Relaxed structures: amorphous Ca59Zr20Mg16P5

A learned potential made each cell by melting and quenching, and DFT then relaxed it at 0 K.

A cell of the glass, with its volume free (Ca58Mg16P4Zr20), relaxed in r2SCAN:
98
Lattice="14.9064 0 0 0 14.9064 0 0 0 14.9064" pbc="T T T"
Zr 11.286 7.575 0.033
Ca 1.99 13.327 0.025
Ca 5.36 0.309 0.14
Ca 8.826 2.032 0.064
Ca 14.5 1.827 0.247
Zr 13.187 5.003 0.22
Ca 1.901 5.58 0.848
Ca 8.584 13.083 0.807
Mg 11.773 0.522 1.205
Ca 8.59 6.015 1.75
Ca 14.189 7.929 1.879
Ca 11.145 3.518 2.3
Ca 14.742 11.298 2.28
Ca 2.894 1.919 2.533
Ca 10.468 9.469 2.631
Ca 3.159 9.46 2.655
Ca 6.831 9.558 2.733
Zr 14.846 14.665 2.685
Ca 11.723 12.822 3.004
Ca 6.511 2.421 3.154
Ca 14.666 3.615 3.45
Ca 5.013 5.804 3.474
Ca 6.224 13.218 3.611
Ca 2.644 13.203 3.924
Ca 9.392 0.591 4.003
Ca 12.093 6.429 4.325
Zr 12.816 0.767 4.394
Ca 1.398 6.805 4.834
Mg 9.126 3.981 4.951
Zr 0.883 1.046 5.216
Ca 8.461 7.248 5.258
Zr 14.435 13.345 5.305
Ca 12.755 10.088 5.383
Mg 4.586 0.514 5.536
Mg 12.105 3.398 5.606
Ca 8.659 10.958 5.736
Ca 4.922 8.522 5.983
Ca 3.378 3.536 6.248
Ca 1.502 10.384 6.19
Mg 6.848 2.608 6.425
Ca 11.237 13.286 6.657
Mg 10.371 1.671 7.055
Ca 14.668 4.375 7.212
Ca 5.032 11.942 7.168
Ca 7.756 14.418 7.238
Ca 13.599 0.901 7.741
Ca 10.665 5.654 7.663
Ca 1.983 14.064 7.805
Ca 13.881 7.877 7.856
Ca 6.359 5.607 8.079
Mg 7.861 8.681 8.239
Ca 2.586 6.733 8.565
Ca 4.963 0.962 8.814
Ca 10.923 9.586 8.922
Ca 13.912 12.055 8.897
Mg 8.607 11.752 9.336
Ca 8.525 2.826 9.426
Mg 5.215 8.809 9.367
Ca 1.554 2.965 9.953
P 11.723 6.929 10.023
Ca 2.272 10.413 10.014
Ca 12.036 3.36 10.12
Ca 10.582 14.476 10.068
Zr 9.106 6.667 10.4
Zr 14.19 6.239 10.545
Ca 5.675 12.07 10.898
Mg 13.962 9.309 11.052
Ca 5.308 3.511 11.221
Zr 7.899 9.256 11.41
Mg 6.132 6.638 11.526
Ca 2.948 14.298 11.559
Ca 14.021 0.331 11.779
Zr 11.995 11.747 11.86
Ca 7.483 0.262 11.984
P 10.008 1.694 11.958
Ca 2.604 6.189 12.204
Zr 10.899 8.79 12.233
Mg 4.577 9.244 12.17
Mg 0.324 12.021 12.233
Mg 8.807 4.051 12.329
Zr 11.609 5.719 12.38
Zr 8.989 11.793 12.483
Zr 14.305 4.227 12.563
P 3.118 11.615 12.559
Zr 8.738 6.849 13.313
Mg 10.8 14.347 13.379
Zr 11.734 2.768 13.543
Zr 14.077 7.161 13.532
Ca 2.56 2.501 13.555
Ca 1.844 9.5 14.034
Zr 13.374 9.988 13.955
Zr 8.592 9.494 14.449
Ca 5.41 11.458 14.488
P 10.432 4.892 14.627
Zr 10.959 11.079 14.55
Mg 13.424 13.187 14.613
Ca 5.738 4.15 14.711
Ca 5.449 7.645 14.825

A cell of the glass, with its volume free (Ca60Mg16P6Zr20), relaxed in r2SCAN:
102
Lattice="15.1533 0 0 0 15.1533 0 0 0 15.1533" pbc="T T T"
Ca 7.934 6.804 0.014
Ca 8.379 10.725 0.077
Ca 0.344 11.063 0.113
Ca 12.293 9.125 0.243
P 12.294 3.671 0.266
Ca 7.864 14.565 0.448
Ca 5.732 2.689 1.435
Ca 2.062 4.369 1.605
Mg 5.676 11.748 1.811
Ca 13.54 1.883 1.95
Ca 10.06 3.553 1.972
Ca 13.391 5.749 2.034
Ca 1.698 8.146 2.4
Mg 10.614 14.946 2.545
Ca 2.027 0.644 2.578
Ca 5.52 6.676 2.802
Ca 9.933 7.761 2.834
Mg 5.221 14.62 3.016
Ca 10.675 11.499 3.171
Ca 14.087 13.619 3.173
Ca 2.453 11.888 3.288
Zr 7.891 13.02 3.532
Mg 7.877 1.138 3.812
Zr 7.262 9.839 3.792
Ca 14.042 9.848 3.761
Ca 15.139 3.686 4.816
Ca 7.883 4.443 4.847
Ca 4.412 2.621 4.944
Zr 4.257 9.206 4.877
Zr 5.629 11.922 4.878
Ca 2.543 6.242 5.098
Ca 11.604 1.804 5.327
Ca 11.397 5.552 5.312
Mg 3.305 14.288 5.548
Zr 9.476 14.343 5.493
Zr 8.314 7.846 5.834
Ca 11.229 9.353 5.963
Mg 1.36 9.39 6.057
Zr 6.523 14.465 6.082
Zr 8.559 11.5 6.173
Mg 5.503 6.687 6.313
Ca 12.382 13.008 6.313
Zr 0.71 12.362 6.362
Ca 0.431 0.577 6.503
Ca 14.333 6.89 6.695
Zr 3.597 11.453 6.878
Zr 6.262 9.678 7.036
Zr 8.391 1.358 7.072
P 6.318 12.268 7.653
P 8.984 9.477 7.838
Zr 3.592 8.549 7.995
Ca 6.428 4.172 8.094
Ca 2.527 4.526 8.119
Ca 4.517 1.139 8.26
Ca 9.989 4.192 8.29
Zr 8.728 13.733 8.311
Ca 13.679 10.215 8.366
Ca 13.78 3.426 8.526
Zr 7.513 7.448 8.655
Zr 10.526 11.46 8.7
Mg 2.543 13.717 8.688
Zr 1.556 10.861 8.82
Ca 11.501 0.324 8.851
Ca 10.927 7.588 8.879
Mg 14.647 13.556 8.983
Mg 0.898 7.63 9.28
P 5.687 9.01 9.604
Zr 7.692 10.959 9.705
Mg 6.237 13.983 9.805
Zr 4.562 11.308 9.854
Mg 4.85 6.406 10.146
Ca 1.262 1.32 10.497
Ca 8.262 1.55 10.48
Ca 13.446 6.055 10.895
Ca 5.01 3.194 11.303
Mg 11.261 3.288 11.296
Ca 8.369 5.636 11.335
Mg 3.905 14.699 11.409
Mg 13.355 0.891 11.53
Ca 1.825 5.114 11.509
Ca 12.888 12.694 11.541
Ca 2.755 8.794 11.631
Ca 14.204 9.419 11.821
Ca 1.649 12.385 11.835
Ca 9.381 13.49 11.791
Ca 10.339 9.411 11.97
Ca 6.315 8.87 12.307
P 8.127 11.003 12.383
Zr 6.11 12.51 12.424
P 4.1 11.014 12.644
Mg 6.18 0.44 13.024
Ca 14.451 3.401 13.672
Ca 8.047 3.155 13.858
Ca 11.287 5.748 13.897
Ca 2.992 1.877 13.972
Ca 4.503 5.745 14.048
Ca 11.265 1.292 14.191
Ca 0.431 7.115 14.311
Ca 15.112 14.773 14.306
Ca 3.827 13.428 14.837
Ca 4.131 9.534 15.14
Ca 11.804 12.887 15.14

A cell of the glass, with its volume free (Ca58Mg16P4Zr20), relaxed in r2SCAN:
98
Lattice="14.957 0 0 0 14.957 0 0 0 14.957" pbc="T T T"
Ca 11.495 12.051 0.187
Ca 3.154 1.344 0.432
Zr 6.401 10.341 0.589
Mg 10.239 6.323 0.871
Ca 14.705 10.658 1.345
Ca 14.255 14.813 1.495
Mg 3.456 10.491 1.645
Ca 0.237 3.632 1.686
Zr 7.19 5.694 1.877
Ca 5.426 13.604 1.869
Zr 6.131 2.735 2.087
Ca 3.568 5.005 2.056
Zr 4.959 7.976 2.126
Ca 8.695 0.361 2.237
Mg 8.716 11.598 2.237
Ca 11.287 3.092 2.293
Zr 8.059 8.54 2.281
Ca 11.416 9.357 2.747
Ca 1.46 7.811 3.288
Ca 13.127 6.169 3.441
Zr 6.047 10.47 3.438
Ca 2.105 12.774 3.42
Zr 8.238 3.692 3.712
Ca 11.405 13.472 3.816
Zr 9.508 6.361 3.921
Ca 3.23 1.494 4.068
P 3.93 6.768 4.393
Mg 5.443 4.412 4.639
Zr 6.623 7.253 4.636
Zr 8.955 9.353 4.941
Zr 3.96 9.352 4.975
Ca 13.778 2.018 5.115
Ca 14.293 10.195 5.086
Mg 8.282 12.452 5.134
Mg 14.463 13.596 5.169
Ca 6.859 1.165 5.278
Mg 10.166 1.463 5.439
Ca 2.077 4.796 5.425
Mg 10.996 4.311 5.608
Ca 5.053 12.891 5.684
Zr 8.081 4.765 6.416
Ca 11.57 7.926 6.442
Zr 6.624 9.982 6.382
Mg 11.658 11.597 6.463
Ca 2.068 11.474 6.91
Ca 1.57 0.443 7.308
Ca 13.749 5.026 7.252
Mg 8.241 7.555 7.333
Zr 12.284 14.652 7.306
Ca 4.941 6.821 7.36
Ca 1.281 7.96 7.626
Ca 4.974 3.079 7.686
P 6.915 12.188 7.855
Ca 9.115 14.068 7.915
P 14.155 2.253 8.018
Zr 11.555 2.469 8.147
Zr 14.444 12.563 8.082
Ca 9.382 10.513 8.321
Mg 8.427 2.322 8.377
Mg 13.429 9.732 8.519
Ca 5.426 14.467 8.789
Ca 4.616 10.354 8.961
Ca 10.486 5.691 9.127
Ca 1.445 3.735 9.265
Zr 12.093 12.618 9.428
Zr 14.05 0.211 9.649
Zr 11.16 0.355 10.317
Zr 13.178 3.238 10.362
Ca 2.1 13.404 10.371
Ca 7.072 4.659 10.453
Ca 7.581 8.239 10.601
Ca 13.995 6.614 10.727
Ca 7.33 11.989 10.736
Ca 3.616 6.726 10.932
Ca 0.775 10.04 11.137
Mg 10.175 3.208 11.183
Ca 4.032 2.086 11.26
Ca 11.658 9.545 11.317
Ca 7.807 0.862 11.458
Mg 10.309 12.647 11.856
P 13.047 1.181 11.963
Ca 13.597 13.229 12.366
Mg 10.195 6.229 12.555
Ca 4.576 10.219 12.728
Ca 0.705 1.25 12.757
Ca 4.799 13.849 12.788
Ca 1.295 4.748 13.124
Ca 12.608 3.794 13.642
Ca 10.987 0.581 13.88
Ca 5.055 4.149 13.974
Ca 6.491 7.247 13.962
Ca 9.314 9.396 13.976
Ca 8.046 13.029 14.22
Ca 1.914 12.624 14.359
Mg 6.457 1.106 14.512
Ca 8.685 3.6 14.464
Ca 2.313 8.032 14.537
Ca 13.235 7.524 14.562

A cell of the glass, with its volume free (Ca60Mg16P6Zr20), relaxed in r2SCAN:
102
Lattice="15.105 0 0 0 15.105 0 0 0 15.105" pbc="T T T"
Ca 5.849 0.348 0.19
Ca 10.158 5.673 1.246
Ca 5.163 9.029 1.304
Ca 11.737 2.369 1.357
Ca 4.212 3.873 1.745
Ca 1.591 7.004 1.665
Ca 1.929 13.934 1.654
Ca 12.363 8.303 1.915
Ca 14.725 10.778 1.903
Ca 0.594 2.563 2.136
Ca 8.763 9.514 2.43
Ca 9.405 13.712 2.361
Ca 13.357 14.277 2.48
Ca 6.987 5.951 2.711
Ca 8.304 2.285 2.942
Ca 5.723 12.448 2.854
Mg 11.583 11.298 3.259
Ca 4.253 0.937 3.525
Ca 13.546 5.266 3.545
Ca 2.669 10.51 3.474
Zr 0.385 12.846 4.575
Ca 3.971 6.81 4.799
Ca 12.45 1.914 4.884
Mg 2.68 3.68 5.001
Ca 10.013 4.82 4.992
Ca 0.28 8.149 5.011
Ca 7.118 14.913 5.119
Mg 3.243 13.424 5.187
Zr 6.083 3.606 5.341
Ca 11.047 8.528 5.301
Zr 1.176 0.706 5.387
Mg 13.533 10.725 5.444
Ca 11.28 13.72 5.52
P 13.895 14.711 5.488
Ca 8.423 11.413 5.649
Ca 7.422 7.454 5.986
Mg 14.918 3.636 6.123
Ca 4.922 10.356 6.314
Mg 9.422 1.63 6.555
Zr 4.094 1.536 6.69
Zr 1.494 11.095 6.714
Ca 12.986 6.249 7.3
Zr 14.367 12.836 7.501
Zr 5.193 13.789 7.483
Zr 6.628 1.506 7.8
Zr 14.278 0.876 7.853
Mg 11.761 3.078 7.935
Ca 1.632 6.038 7.866
Zr 1.818 2.307 7.951
Ca 8.492 4.603 8.15
Zr 8.444 14.079 8.091
Mg 14.446 9.376 8.202
Ca 11.19 11.453 8.3
P 3.416 11.9 8.288
Zr 1.974 14.258 8.347
Ca 4.892 4.409 8.48
Mg 11.445 14.948 8.471
Ca 9.73 8.133 8.927
Mg 6.152 7.695 9.101
Ca 7.147 11.204 9.193
Zr 14.538 3.718 9.267
Ca 3.066 9.216 9.418
P 6.427 14.611 9.585
Zr 1.092 11.649 9.785
Zr 4.106 0.807 9.875
Zr 14.237 13.894 10.264
Ca 8.907 1.658 10.407
Ca 11.754 5.319 10.42
Zr 0.794 1.278 10.453
Zr 4.447 12.771 10.478
Mg 12.647 1.616 10.594
Mg 2.286 3.888 10.653
Mg 3.936 6.417 11.136
Ca 15.076 6.925 11.124
Ca 13.035 10.304 11.196
Ca 10.623 13.547 11.317
Ca 7.942 6.043 11.639
Zr 1.96 14.03 11.643
Ca 9.083 10.246 11.948
P 2.696 11.291 11.889
P 6.566 11.838 12.029
Zr 6.865 14.345 12.047
Ca 5.367 2.905 12.093
Ca 5.56 9.286 12.181
Mg 14.494 3.465 12.307
P 4.391 14.874 12.424
Ca 11.103 3.388 13.077
Ca 11.161 7.585 13.307
Ca 0.271 11.96 13.447
Ca 2.291 8.915 13.483
Ca 13.807 0.293 13.587
Ca 2.029 5.01 13.708
Ca 2.387 1.402 13.844
Ca 4.214 12.397 13.984
Ca 9.569 0.221 14.21
Mg 14.204 8.722 14.232
Ca 5.264 6.218 14.25
Mg 8.041 8.067 14.621
Ca 7.8 3.543 14.66
Ca 7.668 11.833 14.674
Ca 11.587 11.506 14.803
Ca 13.736 5.374 14.89

A cell of the glass, with its volume free (Ca58Mg16P4Zr20), relaxed in r2SCAN:
98
Lattice="14.9302 0 0 0 14.9302 0 0 0 14.9302" pbc="T T T"
Ca 6.234 14.385 0.119
Ca 0.7 1.53 0.213
Ca 11.743 2.129 0.311
Zr 14.159 4.828 0.437
Zr 5.682 8.252 0.395
Zr 3.081 8.976 0.407
Ca 11.664 11.331 0.453
Ca 7.944 11.189 0.678
Ca 7.225 5.414 0.928
Zr 3.553 6.198 0.937
Ca 4.402 2.665 0.998
Ca 2.936 13.625 1.245
Zr 1.648 4.371 1.922
Zr 1.088 7.466 1.919
Mg 4.874 10.972 1.953
Ca 10.669 5.006 2.23
Ca 7.945 2.032 2.328
Ca 14.409 13.348 2.442
Ca 10.472 14.229 2.455
Ca 10.676 8.745 2.89
Mg 13.922 9.711 2.886
Mg 1.833 10.62 2.921
Ca 13.879 2.722 3.433
Zr 3.8 8.297 3.413
Ca 13.488 6.379 3.627
Ca 7.143 8.513 3.646
Ca 4.829 4.991 3.828
Ca 6.221 13.68 3.792
Mg 8.89 11.507 3.879
Ca 2.704 1.529 4.306
Mg 8.155 4.889 4.283
Mg 11.902 11.653 4.252
P 5.025 10.465 4.456
Ca 1.538 5.429 4.859
Ca 10.46 2.524 5.056
Zr 1.144 8.599 5.333
Mg 10.389 6.545 5.523
Zr 14.73 11.266 5.491
Ca 3.07 12.493 5.463
Ca 13.334 14.578 5.573
P 3.604 7.144 5.834
Zr 12.98 8.804 5.881
Ca 6.626 2.325 6.101
Zr 6.75 11.209 6.209
Ca 9.489 13.869 6.17
Mg 12.62 4.706 6.425
Ca 9.69 9.688 6.544
Ca 6.662 6.396 6.683
Zr 4.366 9.422 6.75
P 1.841 10.398 7.111
Ca 0.326 2.813 7.263
Mg 12.317 11.804 7.282
Ca 3.592 4.62 7.396
Zr 14.787 6.62 7.523
P 6.853 9.04 7.59
Ca 5.897 13.923 7.742
Zr 2.24 7.949 8.249
Ca 12.133 1.649 8.314
Zr 12.075 7.317 8.289
Zr 14.494 9.606 8.265
Ca 9.666 4.619 8.39
Ca 0.111 13.381 8.625
Ca 3.108 0.922 8.889
Mg 8.802 12.218 8.926
Ca 3.181 11.555 9.292
Ca 8.793 8.22 9.528
Mg 11.511 10.046 9.478
Ca 8.697 0.915 9.554
Ca 5.275 7.445 9.611
Mg 6.301 10.652 9.637
Zr 13.104 4.935 9.693
Ca 6.029 3.458 9.841
Ca 11.661 13.473 10.229
Ca 1.861 4.92 10.449
Zr 14.66 7.374 10.456
Zr 11.71 7.237 11.247
Ca 14.809 1.905 11.265
Ca 6.259 13.758 11.325
Ca 13.878 10.542 11.621
Ca 11.187 2.836 11.683
Ca 2.7 8.908 11.738
Ca 8.45 5.629 11.829
Ca 9.402 10.879 12.052
Mg 6.692 8.763 12.345
Ca 1.954 13.471 12.287
Ca 3.858 1.739 12.489
Zr 13.749 5.283 12.543
Ca 4.812 5.74 12.911
Ca 7.634 2.49 13.353
Ca 9.617 14.304 13.439
Ca 4.851 11.236 13.528
Ca 13.367 13.979 13.542
Mg 1.797 4.194 13.756
Mg 1.1 7.008 13.799
Mg 11.071 5.278 13.936
Ca 9.243 8.042 14.38
Ca 13.024 7.937 14.621
Ca 0.577 10.85 14.806

A cell of the glass, with its volume free (Ca60Mg16P6Zr20), relaxed in r2SCAN:
102
Lattice="15.1573 0 0 0 15.1573 0 0 0 15.1573" pbc="T T T"
Ca 2.832 10.37 0.248
Ca 12.491 14.731 0.155
Ca 11.139 8.394 0.297
Ca 6.581 1.087 0.371
Ca 7.382 7.383 0.497
Ca 9.421 12.962 0.511
Ca 1.544 6.928 0.77
Ca 5.632 12.508 1.045
Mg 14.519 9.207 1.065
Ca 13.053 4.646 1.54
Ca 0.124 12.674 1.628
Mg 5.192 9.297 2.214
Ca 10.485 1.85 2.357
Mg 12.249 10.723 2.449
Ca 7.475 4.047 2.531
Ca 4.301 6.015 2.759
Ca 4.003 1.854 2.989
Ca 8.52 10.275 2.98
Ca 0.959 4.299 3.113
Ca 10.299 6.584 3.63
Ca 1.894 9.745 3.624
Ca 7.463 14.514 3.603
Mg 7.061 7.336 3.861
Ca 11.314 13.542 3.943
Ca 0.326 0.659 4.029
Ca 3.344 13.195 3.961
Ca 13.846 7.697 4.199
Ca 12.86 3.2 5.138
Ca 14.323 11.911 5.214
Mg 11.029 9.867 5.421
Ca 5.204 9.592 5.639
Mg 2.854 3.67 5.695
Ca 2.15 6.987 5.917
Ca 6.372 1.807 5.984
Mg 3.359 0.76 6.121
Ca 9.305 3.944 6.225
Ca 5.537 5.322 6.155
Ca 8.182 12.05 6.455
Ca 9.947 0.371 6.76
Zr 13.429 0.081 6.928
Mg 14.828 5.104 6.889
Ca 8.246 7.683 6.937
Zr 1 14.274 6.978
Mg 11.527 12.461 7.319
Zr 0.747 2.219 7.509
Ca 4.264 12.88 7.526
Ca 11.824 6.182 7.664
Ca 1.759 10.418 7.721
Ca 13.494 9.416 7.834
Zr 12.479 2.398 8.495
Zr 4.318 2.777 8.514
Mg 2.206 4.922 8.577
Zr 14.299 12.902 8.743
Ca 10.026 9.777 8.92
Zr 2.754 0.279 9.028
Ca 6.44 15.013 9.012
Ca 4.671 7.503 9.07
Ca 7.177 4.425 9.401
Zr 11.951 14.784 9.597
Zr 14.779 0.734 9.73
Mg 9.266 13.083 9.683
Ca 6.513 10.955 9.783
Zr 14.349 3.997 9.914
Ca 0.624 7.383 10.123
Zr 1.606 12.912 10.234
Ca 9.284 1.582 10.259
Zr 2.051 2.67 10.534
Mg 12.009 11.734 10.502
Ca 10.973 4.805 10.925
Zr 14.885 10.821 10.908
Mg 4.098 4.802 11.077
Ca 3.231 10.196 11.378
Ca 7.922 7.515 11.503
Ca 12.311 8.311 11.491
Zr 3.986 13.634 11.47
P 13.795 5.899 11.577
Zr 12.576 1.613 11.727
Zr 14.015 13.607 11.791
Ca 5.027 1.664 11.862
P 15.052 2.438 11.974
Mg 1.503 0.144 12.198
Mg 10.837 13.948 12.398
Zr 0.964 4.923 12.496
Ca 9.599 10.795 12.592
Ca 7.208 13.773 12.601
Zr 1.415 12.255 13.139
Zr 13.257 3.934 13.259
Ca 4.114 7.134 13.327
Mg 0.648 8.979 13.288
Ca 6.89 4.33 13.37
Ca 6.159 10.262 13.656
P 4.088 12.247 13.653
Ca 9.725 1.588 13.819
Zr 13.935 6.633 14.037
Ca 13.179 11.24 13.973
P 15.093 14.1 14.285
Ca 10.267 4.896 14.743
Ca 3.241 3.61 14.799
Ca 15.12 1.779 15.015
P 0.218 4.603 15.018
P 12.13 2.377 15.122
Ca 2.979 14.643 15.116
